Relaxed structures: P-6m2 TaN(10-11) on Pnma TiB(101)

4 cells of TaN(10-11) on 2 of TiB(101), with [01-1-1] along [010]; the film is strained by +4.5% and −1.3% in the plane and −0.6% along its normal. The learned potential PET-MAD placed the film on the substrate, for up to three pairs of terminations. DFT then relaxed up to 6 Å on each side of the interface, with the rest of the substrate held and the rest of the film rigid, and the same atoms of each slab alone.

The interface (32 B, 28 N, 28 Ta and 32 Ti atoms), relaxed in r2SCAN+rVV10:
120
Lattice="-6.0944 0 0 -3.0472 -7.6127 0 0 0 40.32" pbc="T T F"
Ti -5.34 -1.653 6.773
Ti -2.292 -1.653 6.773
Ti -6.861 -6.954 7.237
Ti -3.814 -6.954 7.237
Ti -6.859 -3.804 8.044
Ti -3.812 -3.804 8.044
B -5.336 -5.576 8.344
B -2.289 -5.576 8.344
B -3.813 -1.459 8.512
B -0.765 -1.459 8.512
B -5.336 -2.305 9.021
B -2.289 -2.305 9.021
B -6.859 -5.815 9.264
B -3.812 -5.815 9.264
Ti -8.383 -7.591 9.51
Ti -5.336 -7.591 9.51
Ti -5.333 -4.427 10.383
Ti -2.286 -4.427 10.383
Ti -6.857 -2.037 10.789
Ti -3.809 -2.037 10.789
Ti -6.856 -6.519 11.688
Ti -3.808 -6.519 11.688
B -5.333 -0.676 11.933
B -2.286 -0.676 11.933
B -6.856 -4.19 12.146
B -3.809 -4.19 12.146
B -5.333 -5.029 12.656
B -2.285 -5.029 12.656
B -3.809 -0.928 12.876
B -0.762 -0.928 12.876
Ti -5.333 -2.7 13.132
Ti -2.285 -2.7 13.132
Ti -8.38 -7.173 14.024
Ti -5.333 -7.173 14.024
Ti -6.856 -4.771 14.427
Ti -3.809 -4.771 14.427
Ti -3.809 -1.63 15.32
Ti -0.762 -1.63 15.32
B -5.333 -3.407 15.587
B -2.282 -3.41 15.587
B -6.856 -6.906 15.78
B -3.81 -6.902 15.771
B -5.335 -0.126 16.286
B -2.284 -0.13 16.283
B -6.855 -3.651 16.535
B -3.809 -3.654 16.54
Ti -5.335 -5.415 16.794
Ti -2.281 -5.415 16.811
Ti -5.312 -2.276 17.657
Ti -2.302 -2.304 17.677
Ti -6.853 -7.518 18.021
Ti -3.811 -7.49 18.03
Ti -6.836 -4.399 19.047
Ti -3.849 -4.367 19.036
B -5.357 -6.15 19.245
B -8.344 -6.088 19.312
B -6.852 -2.115 19.425
B -3.805 -2.06 19.543
B -5.339 -2.768 19.844
B -2.255 -2.945 19.928
B -3.82 -6.323 20.036
B -6.811 -6.542 20.085
Ti -2.226 -0.656 20.189
Ti -5.518 -0.455 20.35
Ta -2.481 -4.895 21.819
Ta -6.394 -2.95 21.857
Ta -4.856 -6.552 22.046
Ta -3.959 -1.153 22.107
N -1.695 -1.235 22.316
N -8.506 -7.057 22.392
N -6.317 -5.054 22.443
N -3.933 -3.261 22.432
Ta -7.114 -6.418 23.895
Ta -4.805 -4.489 23.886
Ta -2.489 -2.65 23.876
Ta -6.333 -0.712 23.857
N -4.786 -6.688 24.23
N -2.502 -4.796 24.199
N -6.315 -2.876 24.2
N -4.015 -0.985 24.266
Ta -3.303 -6.112 25.781
Ta -7.11 -4.206 25.786
Ta -4.828 -2.304 25.788
Ta -2.536 -0.407 25.789
N -7.11 -6.386 26.104
N -4.82 -4.479 26.1
N -2.534 -2.582 26.102
N -6.352 -0.676 26.092
Ta -5.613 -5.81 27.674
Ta -3.328 -3.907 27.674
Ta -1.042 -2.004 27.674
Ta -4.851 -0.101 27.674
N -3.324 -6.083 27.993
N -7.133 -4.18 27.993
N -4.848 -2.277 27.993
N -2.563 -0.374 27.993
Ta -4.114 -7.411 29.563
Ta -7.923 -5.508 29.563
Ta -5.638 -3.605 29.563
Ta -3.352 -1.701 29.563
N -5.649 -5.771 29.851
N -3.364 -3.867 29.851
N -1.079 -1.964 29.851
N -4.888 -0.061 29.851
Ta -6.433 -7.101 31.456
Ta -4.147 -5.198 31.456
Ta -1.862 -3.295 31.456
Ta -5.671 -1.392 31.456
N -4.143 -7.374 31.759
N -7.952 -5.471 31.759
N -5.667 -3.567 31.759
N -3.381 -1.664 31.759
Ta -8.661 -6.843 33.317
Ta -6.376 -4.94 33.317
Ta -4.09 -3.037 33.317
Ta -1.805 -1.134 33.317
N -6.542 -7 33.567
N -4.257 -5.097 33.567
N -1.972 -3.194 33.567
N -5.781 -1.291 33.567

The strained slab of P-6m2 TaN(10-11) alone (28 N and 28 Ta atoms), relaxed in r2SCAN+rVV10:
56
Lattice="-6.0944 0 0 -3.0472 -7.6127 0 0 0 25.6" pbc="T T F"
Ta -5.064 -6.25 7.019
Ta -2.779 -4.346 7.018
Ta -6.588 -2.444 7.018
Ta -4.302 -0.54 7.018
N -2.687 -6.542 7.345
N -6.496 -4.638 7.345
N -4.211 -2.735 7.345
N -1.925 -0.832 7.345
Ta -7.336 -5.939 8.859
Ta -5.05 -4.036 8.859
Ta -2.765 -2.133 8.859
Ta -0.479 -0.23 8.859
N -5.042 -6.222 9.16
N -2.757 -4.319 9.16
N -6.566 -2.415 9.16
N -4.28 -0.512 9.16
Ta -5.841 -7.54 10.759
Ta -3.555 -5.637 10.759
Ta -7.364 -3.734 10.759
Ta -5.079 -1.831 10.759
N -7.359 -5.911 11.073
N -5.073 -4.008 11.073
N -2.788 -2.105 11.073
N -0.503 -0.202 11.073
Ta -8.15 -7.241 12.645
Ta -5.864 -5.338 12.645
Ta -3.579 -3.435 12.645
Ta -1.294 -1.532 12.645
N -5.861 -7.514 12.964
N -3.576 -5.611 12.964
N -7.385 -3.708 12.964
N -5.099 -1.805 12.964
Ta -4.365 -6.939 14.534
Ta -2.08 -5.036 14.534
Ta -5.889 -3.132 14.534
Ta -3.603 -1.229 14.534
N -8.186 -7.202 14.822
N -5.901 -5.298 14.822
N -3.615 -3.395 14.822
N -1.33 -1.492 14.822
Ta -6.684 -6.629 16.427
Ta -4.399 -4.726 16.427
Ta -2.113 -2.823 16.427
Ta -5.922 -0.92 16.427
N -4.394 -6.902 16.73
N -2.109 -4.998 16.73
N -5.918 -3.095 16.73
N -3.632 -1.192 16.73
Ta -2.818 -6.371 18.288
Ta -6.627 -4.468 18.288
Ta -4.341 -2.565 18.288
Ta -2.056 -0.662 18.288
N -6.794 -6.528 18.538
N -4.508 -4.625 18.538
N -2.223 -2.722 18.538
N -6.032 -0.819 18.538

The interface (32 B, 28 N, 28 Ta and 32 Ti atoms), relaxed in r2SCAN+rVV10:
120
Lattice="-6.0944 0 0 -3.0472 -7.6127 0 0 0 40.32" pbc="T T F"
Ti -6.86 -3.775 6.747
Ti -3.813 -3.775 6.747
B -5.337 -5.361 7.064
B -2.289 -5.361 7.064
B -3.81 -1.481 7.302
B -0.763 -1.481 7.302
B -5.334 -2.193 7.521
B -2.287 -2.193 7.521
B -6.858 -5.765 7.779
B -3.811 -5.765 7.779
Ti -8.381 -7.537 7.968
Ti -5.334 -7.537 7.968
Ti -5.335 -4.376 9.073
Ti -2.288 -4.376 9.073
Ti -6.858 -2.03 9.442
Ti -3.811 -2.03 9.442
Ti -6.857 -6.517 10.268
Ti -3.81 -6.517 10.268
B -5.334 -0.66 10.541
B -2.287 -0.66 10.541
B -6.858 -4.206 10.795
B -3.811 -4.206 10.795
B -5.334 -5.043 11.295
B -2.287 -5.043 11.295
B -3.811 -0.909 11.487
B -0.764 -0.909 11.487
Ti -5.333 -2.7 11.747
Ti -2.285 -2.7 11.747
Ti -8.38 -7.173 12.64
Ti -5.333 -7.173 12.64
Ti -6.856 -4.771 13.043
Ti -3.809 -4.771 13.043
Ti -3.809 -1.63 13.935
Ti -0.762 -1.63 13.935
B -5.333 -3.402 14.191
B -2.285 -3.402 14.191
B -6.856 -6.914 14.411
B -3.809 -6.914 14.411
B -5.334 -0.137 14.922
B -2.284 -0.141 14.921
B -6.854 -3.655 15.136
B -3.81 -3.655 15.131
Ti -5.324 -5.43 15.398
Ti -2.295 -5.426 15.409
Ti -5.325 -2.286 16.27
Ti -2.288 -2.291 16.282
Ti -6.853 -7.54 16.684
Ti -3.811 -7.522 16.698
Ti -6.889 -4.339 17.569
Ti -3.766 -4.348 17.588
B -5.317 -6.167 17.789
B -8.392 -6.128 17.871
B -6.873 -1.996 18.03
B -3.794 -2.037 18.077
B -5.337 -2.838 18.492
B -2.276 -2.845 18.576
B -6.856 -6.389 18.661
B -3.809 -6.36 18.782
Ti -5.305 -0.524 19.024
Ti -2.322 -0.534 19.177
Ti -5.42 -5.032 19.712
Ti -2.069 -5.157 20.084
Ti -3.954 -2.985 20.291
Ti -6.691 -2.5 20.267
Ta -4.02 -6.148 21.99
Ta -4.743 -0.414 21.974
Ta -6.237 -4.274 22.151
Ta -2.452 -2.21 22.181
N -7.805 -5.815 22.296
N -3.921 -3.889 22.395
N -6.214 -2.026 22.385
N -2.433 -0.102 22.456
Ta -6.298 -6.433 23.937
Ta -2.488 -4.526 23.931
Ta -4.755 -2.607 23.943
Ta -0.936 -0.703 23.947
N -4.001 -6.142 24.245
N -4.765 -0.438 24.24
N -6.278 -4.247 24.325
N -2.455 -2.348 24.336
Ta -8.597 -6.721 25.837
Ta -4.784 -4.822 25.845
Ta -7.069 -2.918 25.856
Ta -3.264 -1.013 25.852
N -6.308 -6.454 26.161
N -2.502 -4.553 26.161
N -4.783 -2.645 26.165
N -0.973 -0.741 26.166
Ta -4.813 -7.025 27.735
Ta -7.098 -5.121 27.735
Ta -3.29 -3.218 27.735
Ta -5.575 -1.315 27.735
N -8.619 -6.752 28.054
N -4.81 -4.849 28.054
N -7.095 -2.946 28.054
N -3.286 -1.042 28.054
Ta -7.123 -7.327 29.624
Ta -3.314 -5.424 29.624
Ta -5.599 -3.521 29.624
Ta -1.79 -1.618 29.624
N -4.849 -7.064 29.912
N -7.135 -5.161 29.912
N -3.326 -3.258 29.912
N -5.611 -1.355 29.912
Ta -5.633 -5.734 31.517
Ta -1.824 -3.831 31.517
Ta -4.109 -1.927 31.517
Ta -0.3 -0.024 31.517
N -7.152 -7.365 31.82
N -3.343 -5.461 31.82
N -5.628 -3.558 31.82
N -1.819 -1.655 31.82
Ta -7.861 -5.992 33.378
Ta -4.052 -4.088 33.378
Ta -6.337 -2.185 33.378
Ta -2.528 -0.282 33.378
N -5.742 -5.835 33.628
N -1.933 -3.932 33.628
N -4.219 -2.028 33.628
N -0.41 -0.125 33.628

The interface (32 B, 28 N, 28 Ta and 32 Ti atoms), relaxed in r2SCAN+rVV10:
120
Lattice="-6.0944 0 0 -3.0472 -7.6127 0 0 0 40.32" pbc="T T F"
Ti -6.864 -6.906 6.682
Ti -3.817 -6.906 6.682
Ti -6.859 -3.772 7.504
Ti -3.812 -3.772 7.504
B -5.336 -5.541 7.711
B -2.289 -5.541 7.711
B -3.81 -1.408 7.943
B -0.763 -1.408 7.943
B -5.335 -2.192 8.236
B -2.288 -2.192 8.236
B -6.859 -5.786 8.651
B -3.812 -5.786 8.651
Ti -8.382 -7.562 8.907
Ti -5.335 -7.562 8.907
Ti -5.334 -4.413 9.783
Ti -2.287 -4.413 9.783
Ti -6.857 -2.035 10.172
Ti -3.81 -2.035 10.172
Ti -6.856 -6.512 11.083
Ti -3.809 -6.512 11.083
B -5.333 -0.679 11.312
B -2.285 -0.679 11.312
B -6.857 -4.191 11.548
B -3.809 -4.191 11.548
B -5.333 -5.029 12.04
B -2.285 -5.029 12.04
B -3.809 -0.928 12.26
B -0.762 -0.928 12.26
Ti -5.333 -2.7 12.516
Ti -2.285 -2.7 12.516
Ti -8.38 -7.173 13.408
Ti -5.333 -7.173 13.408
Ti -6.856 -4.771 13.812
Ti -3.809 -4.771 13.812
Ti -3.809 -1.63 14.704
Ti -0.762 -1.63 14.704
B -5.333 -3.402 14.96
B -2.285 -3.402 14.96
B -6.856 -6.914 15.18
B -3.809 -6.914 15.18
B -5.332 -0.135 15.683
B -2.285 -0.143 15.691
B -6.858 -3.658 15.912
B -3.811 -3.652 15.908
Ti -5.331 -5.428 16.153
Ti -2.277 -5.431 16.151
Ti -5.348 -2.28 17.009
Ti -2.282 -2.305 17.116
Ti -6.834 -7.508 17.449
Ti -3.823 -7.532 17.469
Ti -3.765 -4.399 18.281
Ti -6.858 -4.364 18.373
B -5.306 -6.155 18.598
B -8.352 -6.147 18.553
B -6.896 -2.061 18.837
B -3.82 -2.119 18.994
B -5.387 -2.783 19.171
B -6.801 -6.361 19.461
B -3.822 -6.445 19.54
B -2.3 -2.909 19.481
Ti -5.353 -0.541 19.637
Ti -2.375 -0.594 20.019
Ti -4.907 -4.619 20.402
Ti -2.284 -5.297 20.674
Ta -2.396 -2.982 21.989
Ta -3.97 -6.927 22.081
Ta -4.817 -1.185 22.096
Ta -6.349 -5.005 22.26
N -3.871 -4.678 22.301
N -2.436 -0.843 22.297
N -7.841 -6.583 22.471
N -6.254 -2.819 22.489
Ta -6.314 -7.208 23.967
Ta -2.521 -5.266 23.968
Ta -4.758 -3.379 23.961
Ta -0.975 -1.485 23.973
N -4.022 -6.921 24.305
N -2.48 -3.096 24.283
N -4.783 -1.208 24.29
N -6.278 -5.016 24.38
Ta -8.62 -7.487 25.871
Ta -4.801 -5.586 25.874
Ta -7.092 -3.682 25.881
Ta -3.28 -1.78 25.867
N -6.327 -7.223 26.19
N -2.523 -5.313 26.186
N -4.8 -3.409 26.185
N -0.995 -1.508 26.188
Ta -7.118 -5.886 27.76
Ta -3.309 -3.983 27.76
Ta -5.594 -2.08 27.76
Ta -1.785 -0.176 27.76
N -8.638 -7.516 28.079
N -4.829 -5.613 28.079
N -7.114 -3.71 28.079
N -3.305 -1.807 28.079
Ta -3.333 -6.189 29.649
Ta -5.619 -4.285 29.649
Ta -1.81 -2.382 29.649
Ta -4.095 -0.479 29.649
N -7.154 -5.926 29.938
N -3.345 -4.023 29.938
N -5.63 -2.119 29.938
N -1.821 -0.216 29.938
Ta -5.652 -6.498 31.542
Ta -1.843 -4.595 31.542
Ta -4.128 -2.692 31.542
Ta -0.32 -0.789 31.542
N -3.362 -6.226 31.846
N -5.648 -4.323 31.846
N -1.839 -2.419 31.846
N -4.124 -0.516 31.846
Ta -7.88 -6.756 33.403
Ta -4.071 -4.853 33.403
Ta -6.357 -2.95 33.403
Ta -2.548 -1.047 33.403
N -5.762 -6.599 33.654
N -1.953 -4.696 33.654
N -4.238 -2.793 33.654
N -0.429 -0.89 33.654
